Relaxed structures from a DFT study of interstitial C in SiC (P63mc); 4H polytype

They can include metastable forms, forms that only their symmetry keeps from distorting, and reference structures, such as a clean host or a free molecule. Many lattices were held, and may come from another functional. Learned potentials proposed many of the starting structures, and made any amorphous part.

A supercell with the defect (81 C and 80 Si atoms, charge -1, net moment 1 μB), relaxed in HSE06:
161
Lattice="-6.1558 10.6622 0 7.6948 -2.6655 -10.0772 -12.3116 -5.3311 0" pbc="T T T"
Si 4.617 -2.668 -10.074
Si -4.642 -2.641 -10.032
Si 6.105 0.001 -10.026
Si -7.685 2.632 -10.032
Si 1.516 7.95 -10.027
C -3.081 -5.333 -8.268
C -6.181 -5.343 -8.153
C -7.679 -2.66 -8.207
C -1.536 -2.665 -8.195
C 1.539 -2.664 -8.188
C 4.611 -2.67 -8.179
C -4.612 -2.646 -8.159
C -9.221 0.011 -8.207
C -6.148 0.004 -8.183
C -3.078 0.001 -8.187
C -0.002 0.003 -8.186
C 3.071 -0.011 -8.201
C -10.794 2.649 -8.154
C -7.675 2.661 -8.159
C -4.614 2.665 -8.186
C -1.539 2.664 -8.187
C 1.545 2.67 -8.193
C -6.154 5.334 -8.194
C -3.077 5.328 -8.185
C -0.013 5.331 -8.2
Si -4.597 -6.209 -7.586
Si -6.148 -3.557 -7.559
Si -3.076 -3.586 -7.594
Si -0.003 -3.555 -7.565
Si -7.69 -0.885 -7.566
Si -1.543 -0.893 -7.56
Si 1.535 -0.888 -7.558
Si -9.231 1.785 -7.559
Si -3.078 1.775 -7.557
Si 0 1.778 -7.557
Si 3.103 1.767 -7.599
Si -4.622 4.443 -7.56
Si -1.54 4.439 -7.556
Si -7.721 4.461 -7.593
Si 1.543 4.471 -7.598
Si -3.083 7.105 -7.555
Si -4.613 -0.884 -7.542
Si 4.604 -0.896 -7.538
Si -6.15 1.778 -7.544
Si -0.012 7.1 -7.538
C -9.181 -3.567 -5.735
C -6.138 -3.556 -5.669
C -3.072 -3.559 -5.68
C -7.688 -0.884 -5.667
C -4.613 -0.883 -5.651
C -1.54 -0.888 -5.666
C 1.537 -0.886 -5.662
C -10.759 -0.835 -5.734
C -9.227 1.794 -5.67
C -6.152 1.778 -5.654
C -3.076 1.776 -5.662
C -10.775 4.441 -5.671
C -4.618 4.443 -5.662
C -1.539 4.44 -5.66
C -7.694 4.453 -5.678
C -6.153 7.112 -5.667
C -3.082 7.106 -5.659
C -7.709 -6.223 -5.644
C -12.322 1.766 -5.645
C 0.014 1.786 -5.65
Si 1.608 2.706 -5.194
Si -7.665 -2.667 -5.053
Si -9.221 0.027 -5.053
Si -9.236 5.33 -5.052
Si -9.244 -5.314 -5.034
Si -6.155 -5.332 -5.044
Si -4.599 -2.669 -5.048
Si -1.542 -2.671 -5.049
Si -12.303 -0.017 -5.033
Si -6.15 0.004 -5.032
Si -3.074 0.002 -5.033
Si 0.002 -0.004 -5.033
Si -10.775 2.667 -5.044
Si -7.69 2.684 -5.049
Si -4.618 2.667 -5.037
Si -1.54 2.67 -5.03
Si -6.159 5.335 -5.048
Si -3.078 5.33 -5.036
Si -4.617 8 -5.038
Si -1.543 7.995 -5.032
C -10.347 -2.425 -3.466
C -7.571 -2.663 -3.167
C -4.576 -2.672 -3.156
C -0.054 -0.082 -3.156
C -9.172 0.104 -3.166
C -7.687 2.702 -3.157
C -1.637 2.656 -3.153
C -9.244 5.319 -3.156
C -6.155 5.341 -3.154
C -7.705 7.965 -3.157
C -9.266 -5.306 -3.136
C -12.308 -0.042 -3.136
C -6.142 0.008 -3.144
C -3.079 -0.005 -3.144
C -13.852 2.665 -3.148
C -10.782 2.655 -3.149
C -4.649 2.668 -3.149
C -12.321 5.33 -3.149
C -3.082 5.331 -3.145
C -4.614 7.996 -3.147
Si -9.012 -1.652 -2.57
Si -7.7 -4.427 -2.511
Si -6.088 -1.774 -2.52
Si -3.062 -1.784 -2.522
Si -13.845 0.889 -2.516
Si -10.764 0.872 -2.511
Si -7.66 0.945 -2.52
Si -4.612 0.891 -2.52
Si -1.545 0.883 -2.507
Si -9.243 3.549 -2.524
Si -15.384 3.56 -2.516
Si -12.311 3.554 -2.521
Si -6.164 3.573 -2.522
Si -3.132 3.552 -2.517
Si -10.773 6.217 -2.524
Si -7.707 6.202 -2.525
Si -4.616 6.224 -2.522
Si -6.182 8.838 -2.521
Si -10.875 -4.631 -2.373
C -11.131 -2.871 -2.357
Si -12.528 -1.772 -2.371
C -9.164 -1.739 -0.681
C -6.134 -1.776 -0.623
C -13.855 0.905 -0.624
C -10.777 0.88 -0.615
C -7.683 0.906 -0.623
C -4.614 0.886 -0.625
C -1.536 0.889 -0.605
C -15.376 3.542 -0.623
C -9.241 3.549 -0.624
C -12.31 3.555 -0.623
C -6.166 3.559 -0.626
C -3.114 3.552 -0.621
C -13.858 6.219 -0.614
C -10.773 6.219 -0.624
C -7.705 6.206 -0.627
C -4.619 6.219 -0.627
C -9.231 8.883 -0.626
C -6.176 8.853 -0.623
C -10.781 -4.603 -0.507
C -12.454 -1.706 -0.506
Si -10.805 -2.685 -0.357
Si -7.69 -2.657 -0.007
Si -9.224 -0.003 -0.008
Si -6.153 0 -0.003
Si -13.849 2.666 0
Si -10.777 2.658 -0.002
Si -7.699 2.671 0
Si -4.636 2.66 -0.006
Si -12.316 5.332 -0.001
Si -9.241 5.322 -0.003
Si -6.16 5.331 -0.006
Si -3.076 5.332 -0.012
Si -10.766 7.995 0.001
Si -7.708 7.981 -0.006
Si -4.614 7.997 -0.012
